Relaxed structures from a DFT study of interstitial H near the interface of Al2O3 on As-terminated In0.5Ga0.5As(001)

They can include metastable forms and reference structures, such as a clean host or a free molecule. Learned potentials proposed many of the starting structures, and made any amorphous part.

A periodic cell (Al58As56Ga24H5In24O81, charge -1), relaxed in r2SCAN:
248
Lattice="11.849 0 0 0 11.7451 0 -0.5169 -0.4714 31.2563" pbc="T T T"
As 0.85 0.652 0.008
As 4.138 4.687 0.206
As 7.959 2.085 0.255
As 8.087 7.705 0.252
As 10.598 4.801 0.406
H 5.241 5.71 0.429
As 0.634 6.45 0.513
As 3.352 9.255 0.55
As 9.568 9.659 0.656
In 11.751 2.658 1.448
Ga 2.577 11.399 1.446
In 5.706 8.726 1.491
Ga 8.489 -0.02 1.72
In 5.696 2.902 1.668
Ga 2.588 5.669 1.891
Ga 8.96 5.904 1.864
In 11.655 8.563 1.888
As 4.039 1.25 2.928
As 10.057 1.351 3.085
As 7.341 4.389 3.112
As 1.366 4.027 3.229
As 4.139 7.173 3.151
As 1.354 10.136 3.248
As 7.199 10.141 3.17
As 10.096 7.246 3.518
Ga 8.659 2.804 4.549
Ga 2.812 2.675 4.62
Ga 2.764 8.632 4.626
In 5.597 11.64 4.585
In 11.553 11.591 4.646
In 11.696 5.579 4.729
In 5.668 5.707 4.669
Ga 8.605 8.729 4.739
As 7.276 1.331 6.038
As 1.392 1.265 6.102
As 4.123 4.17 6.121
As 9.991 4.197 6.138
As 1.415 7.155 6.115
As 7.246 7.207 6.144
As 4.087 10.129 6.113
As 9.996 10.156 6.177
Ga 8.627 -0.107 7.57
In 11.648 2.749 7.574
In 5.728 2.752 7.609
Ga 2.759 5.679 7.56
Ga 8.641 5.729 7.573
In 11.631 8.624 7.576
In 5.679 8.685 7.622
Ga 2.727 11.561 7.599
As 10.023 1.308 9.04
As 1.378 4.249 9.039
As 4.093 7.152 9.039
As 4.11 1.284 9.07
As 7.292 4.27 9.068
As 10.008 7.182 9.058
As 1.37 10.098 9.069
As 7.295 10.167 9.063
In 11.62 -0.156 10.523
Ga 2.748 2.786 10.502
Ga 8.69 2.802 10.491
In 11.594 5.684 10.517
Ga 2.733 8.598 10.515
Ga 8.658 8.692 10.527
In 5.721 -0.143 10.583
In 5.669 5.72 10.553
As 1.35 1.368 11.964
As 7.337 1.396 11.997
As 4.095 4.217 12.032
As 10.043 4.189 12.019
As 1.333 7.147 11.976
As 7.274 7.213 11.983
As 4.143 10.038 11.961
As 10.039 10.147 12.018
Ga 2.763 -0.165 13.282
Ga 8.632 5.696 13.378
Ga 8.729 -0.029 13.462
In 5.77 2.831 13.546
Ga 2.647 5.651 13.457
In -0.22 8.637 13.476
In -0.2 2.777 13.584
In 5.726 8.644 13.57
As 4.114 1.236 14.773
As 9.939 7.13 14.845
As 1.389 10.237 14.778
As 3.981 7.113 14.887
As 7.383 10.274 14.878
As 7.298 4.417 15.037
As 10.087 1.333 15.133
As 1.36 4.235 15.114
Ga 2.835 8.862 16.227
Ga 8.749 8.767 16.294
In 5.596 -0.202 16.376
Ga 2.768 2.521 16.405
Ga 8.666 2.93 16.473
In 5.493 5.743 16.542
In 11.503 5.782 16.456
In -0.121 -0.247 16.588
As 0.738 7.97 17.466
As 6.568 7.977 17.512
As 2.09 0.553 17.745
As 4.54 3.571 17.713
H 8.378 0.349 17.773
As 7.271 1.389 17.794
As 4.627 9.585 17.836
As 10.615 9.451 17.898
As 9.988 4.528 18.245
H 1.061 7.669 18.916
Al 3.039 3.983 19.454
O 9.657 -0.188 19.698
O 1.437 4.711 19.782
O 6.906 5.941 19.838
Al -0.137 3.798 19.858
Al 6.949 7.893 19.915
Al 1.576 1.074 20.041
O 0.014 2.011 19.951
Al 8.661 5.757 19.991
Al 7.45 1.797 20.233
O 6.991 9.672 20.183
O 4.587 0.33 20.375
O 8.816 7.53 20.418
Al 10.413 1.114 20.486
O 9.129 2.388 20.516
O 2.773 2.461 20.491
Al 8.412 10.712 20.505
O 3.844 5.184 20.599
O 6.039 2.792 20.761
Al 5.738 10.871 20.758
Al 4.452 1.931 20.854
Al 5.498 5.795 20.892
O 7.221 0.209 21.001
Al 2.164 5.849 21.104
O 5.485 7.567 21.087
O 1.221 -0.064 21.306
O 2.693 7.534 21.468
O 11.134 3.961 21.555
O 8.762 5.019 21.623
O 0.438 6.466 21.646
Al 9.911 8.29 21.686
O 9.206 9.914 21.861
Al 9.367 3.374 22.009
O -0.247 8.989 21.97
Al 4.201 8.36 22.059
O 4.878 10.05 22.131
O 10.512 0.775 22.242
O 6.252 5.175 22.416
Al 1.152 7.929 22.438
O 4.303 2.69 22.536
Al 6.145 3.372 22.49
O 1.921 4.697 22.534
Al 0.76 10.515 22.474
O 7.806 2.656 22.647
Al 0.142 5.053 22.632
Al 7.954 5.958 22.944
Al 2.642 3.189 22.994
O 9.359 7.201 23.008
O 2.046 9.463 23.072
Al 9.823 10.863 23.236
Al 11.34 1.696 23.509
O 1.199 2.27 23.544
O 5.923 0.863 23.607
O 10.145 3.025 23.662
O 4.174 7.736 23.745
Al 4.939 11.02 23.683
Al 7.529 1.494 23.947
O -0.324 11.007 23.899
O 8.57 0.1 23.953
O 1.298 7.375 24.131
O 3.63 0.494 24.217
O 7.15 7.153 24.189
O 6.075 3.217 24.314
O -0.4 5.235 24.332
O 8.335 4.912 24.415
Al 4.669 1.956 24.461
O 9.169 9.523 24.488
Al 8.866 7.815 24.623
Al 2.688 8.616 24.613
O 6.341 10.278 24.558
O 3.232 3.299 24.72
Al 5.474 7.215 24.802
Al 9.982 4.317 24.892
O 3.93 9.962 24.924
Al 6.713 4.625 25.142
Al 8 10.639 25.192
O -0.334 1.468 25.326
O 5.176 5.521 25.307
Al 0.835 6.155 25.331
Al 1.428 2.349 25.39
Al -0.123 -0.281 25.718
O 7.941 1.686 25.743
Al 3.103 -0.345 25.756
Al 3.669 4.633 25.858
O 2.472 5.845 25.943
O 1.435 10.639 25.907
O 9.626 7.167 26.01
Al 5.489 9.895 26.101
O 9.907 -0.246 26.294
O 2.45 1.25 26.34
O 4.993 1.931 26.272
O 0.941 3.697 26.314
O 5.486 8.111 26.318
O 9.871 3.497 26.427
O 2.438 8.371 26.365
Al 9.68 1.631 26.464
Al 6.62 2.291 26.76
O 6.85 4.061 26.775
O 7.265 10.236 26.753
O 0.336 6.769 26.91
O 4.501 11.103 27.01
Al 10.661 7.653 27.327
Al 1.411 9.474 27.404
O 3.588 3.819 27.462
Al 2.228 6.896 27.511
O 11.35 9.35 27.482
Al 3.545 2.005 27.559
O -0.016 0.249 27.752
Al 10.516 10.882 27.926
Al 1.114 3.675 28.031
Al 5.267 7.571 28.019
O 3.955 6.406 28.176
O 9.405 1.897 28.262
Al 9.734 3.674 28.251
O 6.918 1.966 28.429
Al 6.812 4.826 28.365
O 6.683 6.568 28.415
O 8.563 8.448 28.447
Al 7.787 9.975 28.417
O 1.897 2.182 28.623
O 2.13 10.711 28.581
O 11.369 4.103 28.73
O 1.731 5.283 28.708
O 1.88 8.223 28.706
O 4.739 9.083 28.732
O 8.524 4.88 28.76
Al 4.923 11.182 28.789
O 4.459 1.299 28.929
O 10.41 6.748 28.86
O 9.111 11.098 28.891
Al 1.247 0.52 28.994
Al 3.705 4.833 28.985
Al 8.518 6.814 29.108
O 6.673 11.153 29.131
Al 8.077 0.818 29.21
O 5.492 4.068 29.25
Al -0.026 5.745 29.357
Al 3.078 9.381 29.521
Al 5.698 2.311 29.706
H 4.029 10.887 30.107
H 9.521 9.373 30.5

A periodic cell (Al58As56Ga24H5In24O81, net moment 1 μB), relaxed in r2SCAN:
248
Lattice="11.849 0 0 0 11.7451 0 -0.5169 -0.4714 31.2563" pbc="T T T"
H 5.236 11.154 0.019
As 4.024 4.73 0.123
As 0.982 0.69 0.256
As 8.177 7.636 0.288
As 8.412 1.833 0.37
As 10.639 4.743 0.403
H 5.215 5.637 0.379
As 0.629 6.446 0.467
As 9.668 9.588 0.643
As 4.248 10.127 0.56
In 5.969 2.768 1.304
In 11.789 2.689 1.593
In 5.997 8.541 1.738
Ga 2.586 5.666 1.839
Ga 8.735 11.63 1.803
Ga 2.709 11.685 1.77
Ga 9.051 5.841 1.906
In 11.73 8.541 1.892
As 4.295 1.425 3.008
As 7.406 4.285 3.017
As 4.17 7.156 3.124
As 10.212 1.298 3.237
As 1.513 10.072 3.242
As 1.45 4.081 3.294
As 7.388 10.142 3.288
As 10.191 7.23 3.535
Ga 8.752 2.792 4.579
In 5.8 5.667 4.59
In 5.732 11.661 4.634
Ga 2.965 2.764 4.665
Ga 2.894 8.633 4.69
In 11.759 11.559 4.721
In -0.064 5.608 4.8
Ga 8.751 8.715 4.824
As 1.562 1.29 6.128
As 7.391 1.339 6.095
As 7.335 7.175 6.136
As 4.211 10.143 6.143
As 4.256 4.239 6.158
As 10.073 4.198 6.167
As 1.527 7.17 6.166
As 10.153 10.148 6.233
Ga 8.753 -0.11 7.605
In -0.101 2.739 7.58
In 5.829 2.766 7.641
Ga 2.865 5.701 7.612
Ga 8.724 5.723 7.603
In 5.79 8.665 7.634
Ga 2.854 11.577 7.644
In -0.1 8.622 7.654
As 4.218 1.3 9.113
As 10.128 1.317 9.073
As 1.467 4.249 9.055
As 7.383 4.276 9.109
As 4.192 7.171 9.081
As 10.093 7.175 9.09
As 1.483 10.118 9.112
As 7.398 10.158 9.075
Ga 2.828 2.792 10.531
Ga 8.778 2.803 10.523
In -0.173 5.673 10.544
In -0.14 -0.154 10.556
In 5.822 -0.155 10.605
In 5.752 5.719 10.588
Ga 2.827 8.609 10.557
Ga 8.746 8.69 10.556
As 1.428 1.375 11.993
As 7.417 1.394 12.023
As 1.405 7.154 12.001
As 7.35 7.218 12.01
As 4.231 10.044 12
As 10.12 10.151 12.047
As 4.161 4.229 12.062
As 10.118 4.194 12.056
Ga 2.83 -0.166 13.304
Ga 8.695 5.702 13.407
Ga 8.802 -0.031 13.486
Ga 2.705 5.659 13.487
In -0.15 8.637 13.509
In -0.132 2.773 13.61
In 5.829 2.826 13.556
In 5.793 8.626 13.605
As 4.162 1.243 14.793
As 1.454 10.245 14.815
As 4.035 7.105 14.935
As 9.999 7.135 14.877
As 7.449 10.265 14.894
As 1.411 4.242 15.148
As 7.34 4.416 15.054
As 10.151 1.335 15.156
Ga 8.813 8.777 16.323
Ga 2.871 8.851 16.268
In 5.649 -0.212 16.361
Ga 2.797 2.513 16.415
Ga 8.713 2.93 16.467
In 11.543 5.777 16.494
In -0.069 -0.243 16.619
In 5.54 5.713 16.587
As 0.779 7.967 17.505
As 6.601 7.974 17.512
H 8.423 0.334 17.744
As 2.13 0.583 17.8
As 7.317 1.372 17.757
As 4.552 3.517 17.777
As 10.667 9.457 17.94
As 4.68 9.602 17.859
As 9.963 4.528 18.244
H 1.114 7.684 18.956
Al 2.975 3.979 19.434
O 9.58 -0.237 19.738
O 1.371 4.685 19.743
O 6.85 5.915 19.83
Al -0.2 3.761 19.855
Al 6.891 7.863 19.912
O -0.034 1.973 19.955
Al 8.606 5.729 19.98
Al 1.544 1.073 20.085
Al 7.433 1.762 20.183
O 6.909 9.634 20.194
O 4.49 0.381 20.313
O 8.745 7.506 20.405
Al 10.37 1.063 20.492
O 9.1 2.348 20.517
Al 8.301 10.688 20.519
O 3.783 5.192 20.554
Al 5.593 10.844 20.619
Al 4.472 1.999 20.744
O 2.707 2.526 20.655
O 6.076 2.821 20.699
O 7.095 0.188 20.946
Al 5.44 5.77 20.875
Al 2.09 5.872 21.032
O 5.417 7.537 21.082
O 1.112 -0.097 21.292
O 2.594 7.548 21.406
O 11.11 3.879 21.581
O 8.708 4.978 21.611
O 0.346 6.419 21.588
Al 9.815 8.27 21.664
O -0.34 8.919 21.849
O 9.095 9.897 21.888
Al 9.295 3.336 22.012
Al 4.107 8.339 22.009
O 4.693 10.059 22.009
O 10.464 0.759 22.272
O 6.201 5.151 22.403
Al 1.043 7.875 22.396
Al 0.615 10.426 22.379
O 4.386 2.683 22.484
Al 6.147 3.351 22.454
O 1.946 4.79 22.49
Al 0.141 5.015 22.611
O 7.76 2.568 22.653
Al 2.68 3.221 22.708
Al 7.886 5.923 22.927
O 9.263 7.185 22.991
O 1.889 9.416 23.051
Al 9.691 10.885 23.229
Al 11.379 1.866 23.323
O 1.207 2.448 23.284
Al 4.751 10.998 23.573
O 10.062 3.013 23.667
O 4.065 7.73 23.712
O 5.846 0.763 23.757
O 11.372 10.759 23.826
O 8.437 0.073 24.031
Al 7.411 1.521 24.046
O 3.492 0.538 24.109
O 1.201 7.301 24.092
O 7.058 7.106 24.189
O 6.085 3.155 24.305
O 11.388 5.194 24.293
Al 4.599 1.963 24.442
O 8.268 4.875 24.396
O 6.096 10.033 24.36
O 9.013 9.481 24.526
O 3.194 3.327 24.598
Al 8.764 7.758 24.611
Al 2.54 8.574 24.576
Al 5.37 7.19 24.759
O 3.72 9.983 24.847
Al 9.918 4.304 24.887
O -0.061 1.431 25.004
Al 7.669 10.487 24.964
Al 6.654 4.598 25.136
Al 1.487 2.432 25.176
O 5.11 5.486 25.274
Al 0.796 6.048 25.307
Al -0.165 -0.252 25.4
Al 2.976 -0.271 25.66
Al 3.575 4.641 25.793
O 7.807 1.65 25.871
O 2.47 5.945 25.916
O 9.498 7.01 25.965
Al 5.278 9.864 25.977
O 1.315 10.775 25.958
O 0.936 3.765 26.174
O 2.41 1.342 26.253
O 4.898 2.022 26.282
O 5.299 8.101 26.282
O 9.812 3.458 26.431
O 2.191 8.475 26.352
O 10.275 0.058 26.471
Al 9.461 1.67 26.603
O 7.057 10.269 26.596
O 6.799 4.069 26.782
O 4.391 11.156 26.844
Al 6.499 2.313 26.888
O 0.262 6.72 26.867
Al 10.567 7.558 27.21
O 11.111 9.258 27.265
O 3.406 3.892 27.44
Al 1.097 9.592 27.369
Al 3.425 2.077 27.515
Al 2.101 6.995 27.464
Al 1.069 3.711 27.924
Al 5.189 7.626 28.006
Al 10.559 10.827 27.975
O 3.792 6.574 28.225
Al 9.648 3.721 28.289
Al 7.62 10.055 28.269
O 9.306 1.956 28.359
Al 6.718 4.854 28.357
O 6.563 6.591 28.399
O 8.313 8.501 28.428
O 0.386 11.152 28.39
O 6.815 2.092 28.599
O 1.763 2.16 28.576
O 11.312 4.133 28.639
O 1.62 5.364 28.647
Al 4.704 11.285 28.606
O 1.731 8.459 28.713
O 4.679 9.171 28.72
O 8.992 11.132 28.698
O 8.43 4.929 28.765
O 10.3 6.784 28.807
O 4.361 1.372 28.873
Al 3.559 4.954 28.967
O 6.481 11.229 29.004
Al 8.398 6.873 29.073
O 2.902 11.045 29.082
O 5.323 4.176 29.169
Al 1.495 0.489 29.324
Al 7.974 0.83 29.268
Al -0.132 5.755 29.319
Al 3.059 9.306 29.515
Al 5.465 2.455 29.772
H 9.528 9.364 30.465

A periodic cell (Al58As56Ga24H5In24O81, charge -1), relaxed in r2SCAN:
248
Lattice="11.849 0 0 0 11.7451 0 -0.5169 -0.4714 31.2563" pbc="T T T"
As 0.939 0.758 0.234
As 8.175 2.075 0.237
As 4.221 5.132 0.294
As 8.129 7.779 0.274
As 10.692 4.923 0.435
H 5.217 6.275 0.385
As 0.678 6.626 0.523
As 9.613 9.751 0.632
As 3.497 9.414 0.662
In 5.663 3.09 1.518
In -0.024 2.808 1.562
In 5.825 8.802 1.596
Ga 2.694 11.549 1.616
Ga 8.588 0.128 1.707
Ga 2.637 5.929 1.94
Ga 9.021 6 1.886
In 11.691 8.72 1.909
As 4.16 1.409 2.991
As 7.416 4.429 3.073
As 10.165 1.428 3.16
As 7.329 10.268 3.203
As 1.483 4.203 3.266
As 4.225 7.317 3.275
As 1.441 10.206 3.328
As 10.17 7.347 3.533
In 5.702 0.005 4.61
Ga 8.743 2.884 4.568
In 11.652 -0.059 4.714
Ga 2.893 2.797 4.656
In 5.776 5.757 4.672
Ga 2.845 8.742 4.736
In -0.078 5.696 4.762
Ga 8.685 8.822 4.77
As 1.483 1.373 6.149
As 7.365 1.423 6.085
As 4.212 4.266 6.164
As 10.063 4.295 6.159
As 1.484 7.244 6.184
As 7.325 7.281 6.162
As 10.079 10.236 6.222
As 4.182 10.257 6.166
Ga 2.811 -0.077 7.646
Ga 8.702 -0.033 7.604
In 5.8 2.827 7.643
In 11.707 2.836 7.597
Ga 2.832 5.755 7.601
Ga 8.712 5.811 7.6
In 11.695 8.705 7.63
In 5.752 8.756 7.638
As 4.188 1.369 9.128
As 10.094 1.385 9.075
As 1.444 4.319 9.076
As 7.365 4.344 9.1
As 4.165 7.23 9.072
As 10.072 7.252 9.102
As 1.446 10.183 9.103
As 7.367 10.23 9.094
In -0.169 -0.091 10.548
Ga 2.806 2.856 10.541
Ga 8.75 2.866 10.52
In 11.652 5.743 10.547
Ga 2.795 8.665 10.539
In 5.786 -0.091 10.612
In 5.73 5.781 10.576
Ga 8.718 8.754 10.562
As 1.409 1.423 11.996
As 7.398 1.448 12.027
As 1.389 7.21 12.004
As 7.331 7.267 12.016
As 4.205 10.089 11.995
As 10.1 4.249 12.055
As 4.15 4.289 12.067
As 10.104 10.205 12.052
Ga 2.81 -0.125 13.301
Ga 8.679 5.746 13.409
Ga 8.783 0.015 13.485
Ga 2.69 5.713 13.484
In -0.168 8.683 13.51
In -0.15 2.823 13.604
In 5.815 2.875 13.557
In 5.771 8.676 13.598
As 4.157 1.273 14.785
As 1.449 10.277 14.819
As 4.023 7.153 14.936
As 9.991 7.169 14.883
As 7.436 10.302 14.895
As 1.405 4.281 15.141
As 7.338 4.451 15.059
As 10.143 1.372 15.151
Ga 8.803 8.809 16.323
Ga 2.866 8.887 16.283
In 5.641 -0.177 16.366
Ga 2.799 2.551 16.401
Ga 8.71 2.955 16.471
In 11.539 5.804 16.494
In -0.076 -0.211 16.609
In 5.525 5.743 16.57
As 0.773 7.996 17.508
As 6.602 7.986 17.511
H 8.427 0.35 17.735
As 4.572 3.541 17.744
As 2.132 0.606 17.774
As 7.322 1.39 17.763
As 10.663 9.488 17.937
As 4.697 9.624 17.873
As 9.992 4.515 18.246
H 1.102 7.711 18.961
Al 3.004 3.929 19.43
O 9.589 -0.255 19.74
O 1.4 4.643 19.742
O 6.875 5.872 19.811
Al -0.174 3.731 19.858
Al 6.915 7.821 19.905
O -0.016 1.944 19.955
Al 8.629 5.689 19.982
Al 1.565 1.044 20.071
Al 7.448 1.735 20.196
O 6.937 9.588 20.196
O 4.492 0.328 20.327
O 8.768 7.464 20.398
Al 10.389 1.038 20.495
O 9.121 2.324 20.512
Al 8.319 10.653 20.517
O 2.737 2.477 20.623
O 3.811 5.138 20.556
Al 5.604 10.79 20.598
O 6.068 2.774 20.709
Al 4.474 1.935 20.787
O 7.104 0.149 20.925
Al 5.467 5.72 20.861
Al 2.12 5.817 21.032
O 5.443 7.487 21.067
O 1.128 -0.141 21.264
O 2.624 7.495 21.391
O 11.133 3.848 21.583
O 8.724 4.94 21.614
O 0.373 6.369 21.581
Al 9.836 8.224 21.66
O -0.315 8.872 21.827
O 9.123 9.854 21.875
Al 9.322 3.303 22.016
Al 4.137 8.283 22.003
O 4.725 9.998 21.997
O 10.486 0.732 22.273
O 6.221 5.109 22.392
Al 1.071 7.832 22.371
Al 0.645 10.381 22.357
O 4.387 2.64 22.505
Al 6.164 3.313 22.46
O 1.97 4.749 22.498
O 7.781 2.524 22.632
Al 0.167 4.976 22.622
Al 2.699 3.196 22.784
Al 7.899 5.878 22.937
O 9.287 7.136 22.985
O 1.922 9.369 23.02
Al 9.722 10.831 23.22
Al 11.393 1.828 23.341
O 1.223 2.402 23.311
Al 4.786 10.938 23.561
O 5.874 0.713 23.711
O 10.083 2.988 23.674
O 4.097 7.661 23.702
O 11.403 10.707 23.802
O 8.458 0.011 24.004
Al 7.442 1.464 24.019
O 3.522 0.469 24.1
O 1.224 7.265 24.067
O 7.084 7.066 24.191
O 6.111 3.105 24.296
O 11.429 5.146 24.308
Al 4.623 1.896 24.424
O 8.278 4.827 24.405
O 6.134 9.981 24.353
O 9.053 9.425 24.519
O 3.209 3.269 24.623
Al 8.801 7.703 24.615
Al 2.572 8.523 24.555
Al 5.394 7.126 24.769
O 3.759 9.913 24.813
Al 9.94 4.281 24.906
O -0.056 1.363 25.011
Al 7.708 10.432 24.961
Al 1.5 2.35 25.22
Al 6.673 4.533 25.163
O 5.128 5.424 25.271
Al 0.81 6.054 25.305
Al -0.142 -0.33 25.393
Al 3.011 -0.355 25.654
O 7.858 1.61 25.823
Al 3.601 4.577 25.828
O 2.464 5.852 25.919
O 9.56 6.927 25.94
O 1.343 10.684 25.922
Al 5.318 9.782 25.967
O 4.927 1.922 26.23
O 0.952 3.638 26.247
O 2.439 1.247 26.261
O 5.336 8.026 26.302
O 2.228 8.385 26.316
O 9.831 3.416 26.437
O 10.295 -0.02 26.459
Al 9.505 1.614 26.587
O 7.098 10.208 26.588
Al 6.521 2.224 26.839
O 6.782 3.995 26.805
O 4.4 11.026 26.841
O 0.285 6.666 26.878
Al 10.576 7.485 27.24
O 11.132 9.189 27.263
Al 1.131 9.503 27.344
Al 3.479 1.988 27.511
O 3.497 3.812 27.458
Al 2.121 6.919 27.481
Al 1.083 3.617 27.987
Al 5.197 7.54 28.041
Al 10.606 10.767 27.976
O 3.815 6.458 28.216
O 9.381 1.874 28.346
Al 9.671 3.647 28.296
Al 7.663 9.961 28.265
Al 6.714 4.72 28.426
O 8.346 8.387 28.353
O 0.443 11.085 28.363
O 6.883 1.942 28.501
O 6.55 6.47 28.461
O 1.847 2.087 28.606
Al 4.729 11.132 28.608
O 11.327 4.04 28.698
O 1.647 5.245 28.709
O 1.754 8.382 28.662
O 9.032 11.049 28.702
O 4.461 1.213 28.76
O 8.437 4.829 28.793
O 10.312 6.686 28.822
O 4.673 9.076 28.763
Al 3.611 4.848 29.016
O 6.51 11.08 29.029
Al 8.403 6.791 29.103
O 2.942 10.963 29.145
Al 1.545 0.41 29.34
Al 8.036 0.761 29.262
O 5.367 3.964 29.268
Al -0.137 5.659 29.415
Al 3.041 9.214 29.586
Al 5.579 2.179 29.787
H 9.573 9.42 30.467
H 4.511 1.903 31.057

A periodic cell (Al58As56Ga24H5In24O81, charge -1), relaxed in r2SCAN:
248
Lattice="11.849 0 0 0 11.7451 0 -0.5169 -0.4714 31.2563" pbc="T T T"
As 3.961 4.718 0.029
As 8.168 7.609 0.291
As 1.573 1.241 0.377
As 8.839 1.623 0.395
As 10.623 4.768 0.378
H 5.255 5.422 0.384
H 2.545 2.395 0.517
As 0.648 6.396 0.471
As 3.572 9.36 0.589
As 9.704 9.503 0.69
In 6.378 2.549 1.163
In 5.871 8.608 1.548
In 11.431 2.603 1.612
Ga 2.619 5.593 1.833
Ga 2.969 11.425 1.756
Ga 9.042 5.812 1.92
In 11.803 8.476 1.905
Ga 8.807 11.507 1.909
As 4.453 1.333 2.929
As 7.463 4.184 3.029
As 4.229 7.07 3.127
As 1.414 3.953 3.215
As 7.334 10.032 3.263
As 1.506 10.067 3.284
As 10.215 1.159 3.437
As 10.23 7.17 3.538
Ga 2.996 2.661 4.551
In 5.811 5.565 4.578
Ga 2.919 8.549 4.649
In 5.76 11.595 4.646
Ga 8.769 2.747 4.656
In -0.012 5.514 4.768
Ga 8.733 8.623 4.792
In -0.035 11.462 4.872
As 7.398 1.267 6.138
As 4.25 4.131 6.127
As 7.346 7.081 6.136
As 4.221 10.071 6.141
As 1.629 1.253 6.158
As 10.115 4.164 6.2
As 1.536 7.109 6.152
As 10.117 10.045 6.261
In -0.069 2.684 7.584
In 5.816 2.697 7.646
Ga 2.879 5.626 7.577
Ga 8.746 5.673 7.618
In 5.801 8.591 7.615
Ga 8.756 11.565 7.63
In -0.1 8.534 7.651
Ga 2.888 11.509 7.653
As 4.228 1.236 9.146
As 10.147 1.26 9.077
As 1.487 4.198 9.066
As 7.386 4.215 9.107
As 4.198 7.103 9.07
As 10.1 7.116 9.125
As 1.486 10.052 9.105
As 7.393 10.087 9.09
Ga 2.837 2.74 10.541
Ga 8.787 2.75 10.516
Ga 2.834 8.547 10.543
In -0.157 5.613 10.553
In 5.76 5.664 10.58
Ga 8.751 8.639 10.568
In -0.125 11.533 10.552
In 5.833 11.528 10.619
As 1.43 1.325 12.001
As 7.427 1.347 12.029
As 1.415 7.105 12.01
As 7.348 7.168 12.018
As 4.227 9.989 12.006
As 10.12 4.142 12.063
As 4.168 4.186 12.071
As 10.125 10.11 12.053
Ga 2.833 11.534 13.307
Ga 8.699 5.658 13.406
Ga 8.813 -0.068 13.49
Ga 2.712 5.614 13.493
In -0.143 8.597 13.504
In -0.129 2.726 13.614
In 5.837 2.783 13.553
In 5.792 8.58 13.607
As 4.164 1.206 14.796
As 1.451 10.209 14.821
As 4.034 7.065 14.948
As 10 7.101 14.873
As 7.451 10.23 14.892
As 7.34 4.38 15.057
As 10.152 1.301 15.17
As 1.412 4.2 15.155
Ga 8.815 8.744 16.318
Ga 2.87 8.818 16.268
In 5.656 -0.244 16.358
Ga 2.798 2.472 16.421
Ga 8.712 2.903 16.471
In 11.544 5.749 16.487
In 5.548 5.681 16.594
In -0.068 11.469 16.627
As 0.775 7.938 17.51
As 6.597 7.957 17.507
H 8.423 0.313 17.757
As 2.126 0.551 17.813
As 7.315 1.349 17.764
As 4.55 3.486 17.789
As 10.662 9.425 17.942
As 4.672 9.579 17.856
As 9.947 4.53 18.245
H 1.105 7.648 18.961
Al 2.966 3.994 19.421
O 9.589 -0.227 19.739
O 1.363 4.702 19.721
Al -0.208 3.778 19.846
O 6.847 5.931 19.826
O -0.038 1.99 19.948
Al 6.889 7.883 19.904
Al 8.601 5.748 19.981
Al 1.538 1.089 20.084
Al 7.434 1.775 20.186
O 6.91 9.658 20.18
O 4.507 0.41 20.3
O 8.738 7.527 20.404
Al 10.37 1.079 20.494
O 9.098 2.362 20.518
O 3.777 5.219 20.526
Al 8.304 10.706 20.519
O 2.7 2.545 20.64
Al 5.601 10.871 20.624
Al 4.475 2.034 20.714
O 6.088 2.846 20.689
Al 5.434 5.792 20.865
O 7.103 0.205 20.958
Al 2.083 5.902 21.002
O 5.415 7.561 21.068
O 1.099 -0.072 21.297
O 2.593 7.578 21.381
O 0.338 6.447 21.545
O 11.103 3.903 21.568
O 8.703 5.002 21.614
Al 9.803 8.295 21.665
O -0.353 8.946 21.839
O 9.084 9.921 21.896
Al 9.286 3.357 22.011
Al 4.105 8.366 21.992
O 4.69 10.087 22.002
O 10.462 0.777 22.273
Al 6.143 3.376 22.447
O 6.192 5.176 22.391
Al 1.036 7.9 22.365
Al 0.592 10.451 22.382
O 4.384 2.721 22.457
O 1.94 4.825 22.46
Al 0.133 5.052 22.585
O 7.753 2.59 22.655
Al 2.683 3.26 22.689
Al 7.873 5.949 22.929
O 9.252 7.215 22.991
O 1.875 9.441 23.032
Al 9.67 10.908 23.248
Al 11.378 1.9 23.306
O 1.203 2.494 23.256
Al 4.738 11.033 23.57
O 10.054 3.036 23.657
O 4.064 7.756 23.694
O 5.832 0.797 23.759
O 11.357 10.775 23.837
O 8.426 0.116 24.048
O 1.201 7.303 24.043
O 3.481 0.578 24.095
Al 7.391 1.562 24.067
O 7.044 7.145 24.169
O 6.079 3.183 24.295
O 11.361 5.23 24.256
Al 4.59 2 24.449
O 8.255 4.902 24.396
O 6.08 10.072 24.36
Al 2.534 8.587 24.542
O 8.987 9.521 24.526
O 3.193 3.372 24.576
Al 8.74 7.797 24.606
Al 5.362 7.216 24.754
O 3.697 10.02 24.829
Al 9.911 4.327 24.877
O -0.045 1.463 24.974
Al 7.646 10.53 24.979
Al 1.482 2.483 25.145
Al 6.651 4.606 25.155
O 5.115 5.511 25.274
Al 0.789 6.057 25.274
Al -0.177 -0.206 25.399
Al 2.963 -0.229 25.651
Al 3.567 4.684 25.785
O 7.764 1.671 25.904
O 2.468 5.994 25.875
O 9.456 7.056 25.967
Al 5.253 9.897 25.975
O 1.296 10.851 26.006
O 0.915 3.837 26.116
O 2.409 1.4 26.218
O 4.888 2.087 26.287
O 5.281 8.136 26.267
O 2.155 8.516 26.291
O 9.798 3.484 26.42
O 10.278 0.121 26.471
Al 9.421 1.708 26.624
O 7.025 10.297 26.603
O 6.804 4.087 26.799
O 0.239 6.768 26.799
O 4.373 11.204 26.827
Al 6.476 2.338 26.962
Al 10.558 7.592 27.189
O 11.088 9.306 27.229
Al 1.075 9.609 27.344
O 3.337 3.946 27.428
Al 2.077 7.045 27.425
Al 3.401 2.135 27.497
Al 1.068 3.781 27.877
Al 5.174 7.676 28.001
Al 10.524 10.859 27.963
O 3.77 6.634 28.171
Al 9.636 3.767 28.293
Al 7.584 10.093 28.283
O 9.265 2.012 28.366
Al 6.702 4.903 28.364
O 6.548 6.64 28.391
O 1.71 2.194 28.515
O 8.295 8.548 28.452
O 0.324 11.172 28.478
Al 4.677 -0.427 28.601
O 11.307 4.179 28.61
O 1.584 5.445 28.597
O 1.71 8.499 28.643
O 6.767 2.133 28.684
O 4.668 9.231 28.7
O 8.956 11.177 28.652
O 4.308 1.413 28.846
O 8.421 4.982 28.754
O 10.307 6.832 28.793
Al 3.527 5.045 28.97
O 6.451 11.273 29.022
O 5.277 4.239 29.117
Al 8.394 6.915 29.086
O 2.889 11.065 29.08
Al 1.508 0.52 29.25
Al 7.944 0.861 29.306
Al -0.139 5.794 29.325
Al 3.037 9.312 29.531
Al 5.333 2.54 29.818
H 9.503 9.388 30.515
